Relaxed structures from a DFT study of these cases:
- Au (Fm-3m)
- pseudomorphic Au on Al(100)

They can include metastable forms and reference structures, such as a clean host or a free molecule. Learned potentials proposed many of the starting structures, and made any amorphous part.

Whole layers (Al9Au), relaxed in r2SCAN+rVV10 with the first 2 atoms held:
10
Lattice="2.821 0 0 0 2.821 0 0 0 38" pbc="T T F"
Al 0 0 2
Al 1.411 1.411 3.995
Al 0 0 5.99
Al 1.411 1.411 7.974
Al 0 0 9.963
Al 1.411 1.411 11.954
Al 0 0 13.939
Al 1.411 1.411 15.946
Al 0 0 17.926
Au 1.411 1.411 19.712

Whole layers (Al9Au), relaxed in PBEsol with the first 2 atoms held:
10
Lattice="2.8386 0 0 0 2.8386 0 0 0 38.2364" pbc="T T F"
Al 0 0 2.012
Al 1.419 1.419 4.02
Al 0 0 6.026
Al 1.419 1.419 8.023
Al 0 0 10.026
Al 1.419 1.419 12.029
Al 0 0 14.027
Al 1.419 1.419 16.041
Al 0 0 18.04
Au 1.419 1.419 19.8

Whole layers (Al9Au), relaxed in rev-vdW-DF2 with the first 2 atoms held:
10
Lattice="2.8594 0 0 0 2.8594 0 0 0 38.5172" pbc="T T F"
Al 0 0 2.027
Al 1.43 1.43 4.049
Al 0 0 6.067
Al 1.43 1.43 8.075
Al 0 0 10.089
Al 1.43 1.43 12.104
Al 0 0 14.112
Al 1.43 1.43 16.135
Al 0 0 18.141
Au 1.43 1.43 19.924

Whole layers (Al9Au), relaxed in RPBE with the first 2 atoms held:
10
Lattice="2.8748 0 0 0 2.8748 0 0 0 38.725" pbc="T T F"
Al 0 0 2.038
Al 1.437 1.437 4.071
Al 0 0 6.102
Al 1.437 1.437 8.124
Al 0 0 10.151
Al 1.437 1.437 12.179
Al 0 0 14.201
Al 1.437 1.437 16.237
Al 0 0 18.256
Au 1.437 1.437 20.078

Whole layers (Al9Au2), relaxed in r2SCAN+rVV10 with the first 2 atoms held:
11
Lattice="2.821 0 0 0 2.821 0 0 0 38" pbc="T T F"
Al 0 0 2
Al 1.411 1.411 3.995
Al 0 0 6.002
Al 1.411 1.411 7.994
Al 0 0 9.996
Al 1.411 1.411 12.001
Al 0 0 13.988
Al 1.411 1.411 15.988
Al 0 0 17.995
Au 1.411 1.411 19.822
Au 0 0 22.049

Whole layers (Al9Au2), relaxed in PBEsol with the first 2 atoms held:
11
Lattice="2.8386 0 0 0 2.8386 0 0 0 38.2364" pbc="T T F"
Al 0 0 2.012
Al 1.419 1.419 4.02
Al 0 0 6.033
Al 1.419 1.419 8.035
Al 0 0 10.046
Al 1.419 1.419 12.057
Al 0 0 14.05
Al 1.419 1.419 16.056
Al 0 0 18.076
Au 1.419 1.419 19.874
Au 0 0 22.031

Whole layers (Al9Au2), relaxed in rev-vdW-DF2 with the first 2 atoms held:
11
Lattice="2.8594 0 0 0 2.8594 0 0 0 38.5172" pbc="T T F"
Al 0 0 2.027
Al 1.43 1.43 4.049
Al 0 0 6.077
Al 1.43 1.43 8.094
Al 0 0 10.116
Al 1.43 1.43 12.14
Al 0 0 14.144
Al 1.43 1.43 16.162
Al 0 0 18.188
Au 1.43 1.43 20
Au 0 0 22.22

Whole layers (Al9Au2), relaxed in RPBE with the first 2 atoms held:
11
Lattice="2.8748 0 0 0 2.8748 0 0 0 38.725" pbc="T T F"
Al 0 0 2.038
Al 1.437 1.437 4.071
Al 0 0 6.112
Al 1.437 1.437 8.142
Al 0 0 10.178
Al 1.437 1.437 12.216
Al 0 0 14.236
Al 1.437 1.437 16.266
Al 0 0 18.305
Au 1.437 1.437 20.152
Au 0 0 22.453

Whole layers (Al9Au3), relaxed in r2SCAN+rVV10 with the first 2 atoms held:
12
Lattice="2.821 0 0 0 2.821 0 0 0 38" pbc="T T F"
Al 0 0 2
Al 1.411 1.411 3.995
Al 0 0 5.997
Al 1.411 1.411 7.985
Al 0 0 9.987
Al 1.411 1.411 11.987
Al 0 0 13.968
Al 1.411 1.411 15.965
Al 0 0 17.969
Au 1.411 1.411 19.783
Au 0 0 22.01
Au 1.41 1.41 24.135

Whole layers (Al9Au3), relaxed in PBEsol with the first 2 atoms held:
12
Lattice="2.8386 0 0 0 2.8386 0 0 0 38.2364" pbc="T T F"
Al 0 0 2.012
Al 1.419 1.419 4.02
Al 0 0 6.032
Al 1.419 1.419 8.034
Al 0 0 10.047
Al 1.419 1.419 12.056
Al 2.838 2.838 14.048
Al 1.419 1.419 16.055
Al 2.838 2.838 18.076
Au 1.419 1.419 19.867
Au 2.838 2.838 22.047
Au 1.419 1.419 24.115

Whole layers (Al9Au3), relaxed in rev-vdW-DF2 with the first 2 atoms held:
12
Lattice="2.8594 0 0 0 2.8594 0 0 0 38.5172" pbc="T T F"
Al 0 0 2.027
Al 1.43 1.43 4.049
Al 0 0 6.075
Al 1.43 1.43 8.089
Al 0 0 10.111
Al 1.43 1.43 12.131
Al 0 0 14.133
Al 1.43 1.43 16.15
Al 0 0 18.175
Au 1.43 1.43 19.979
Au 0 0 22.205
Au 1.43 1.43 24.326

Whole layers (Al9Au3), relaxed in RPBE with the first 2 atoms held:
12
Lattice="2.8748 0 0 0 2.8748 0 0 0 38.725" pbc="T T F"
Al 0 0 2.038
Al 1.437 1.437 4.071
Al 0 0 6.107
Al 1.437 1.437 8.132
Al 0 0 10.165
Al 1.437 1.437 12.196
Al 0 0 14.21
Al 1.437 1.437 16.238
Al 0 0 18.273
Au 1.438 1.438 20.11
Au 0 0 22.409
Au 1.437 1.437 24.596

Whole layers (Al9Au), relaxed in r2SCAN+rVV10 with the first 2 atoms held:
10
Lattice="2.821 0 0 0 2.821 0 0 0 38" pbc="T T F"
Al 0 0 2
Al 1.411 1.411 3.995
Al 0 0 5.985
Al 1.411 1.411 7.969
Al 0 0 9.963
Al 1.411 1.411 11.943
Al 0 0 13.934
Al 1.411 1.411 15.93
Au 0 0 17.827
Al 1.411 1.411 19.898

Whole layers (Al9Au), relaxed in PBEsol with the first 2 atoms held:
10
Lattice="2.8386 0 0 0 2.8386 0 0 0 38.2364" pbc="T T F"
Al 0 0 2.012
Al 1.419 1.419 4.02
Al 0 0 6.018
Al 1.419 1.419 8.011
Al 0 0 10.013
Al 1.419 1.419 12.002
Al 0 0 14
Al 1.419 1.419 16.007
Au 0 0 17.882
Al 1.419 1.419 19.923

Whole layers (Al9Au), relaxed in rev-vdW-DF2 with the first 2 atoms held:
10
Lattice="2.8594 0 0 0 2.8594 0 0 0 38.5172" pbc="T T F"
Al 0 0 2.027
Al 1.43 1.43 4.049
Al 0 0 6.06
Al 1.43 1.43 8.066
Al 0 0 10.08
Al 1.43 1.43 12.081
Al 0 0 14.09
Al 1.43 1.43 16.105
Au 0 0 17.996
Al 1.43 1.43 20.092

Whole layers (Al9Au), relaxed in RPBE with the first 2 atoms held:
10
Lattice="2.8748 0 0 0 2.8748 0 0 0 38.725" pbc="T T F"
Al 0 0 2.038
Al 1.437 1.437 4.071
Al 0 0 6.095
Al 1.437 1.437 8.113
Al 0 0 10.139
Al 1.437 1.437 12.152
Al 0 0 14.176
Al 1.437 1.437 16.205
Au 0 0 18.133
Al 1.437 1.437 20.255
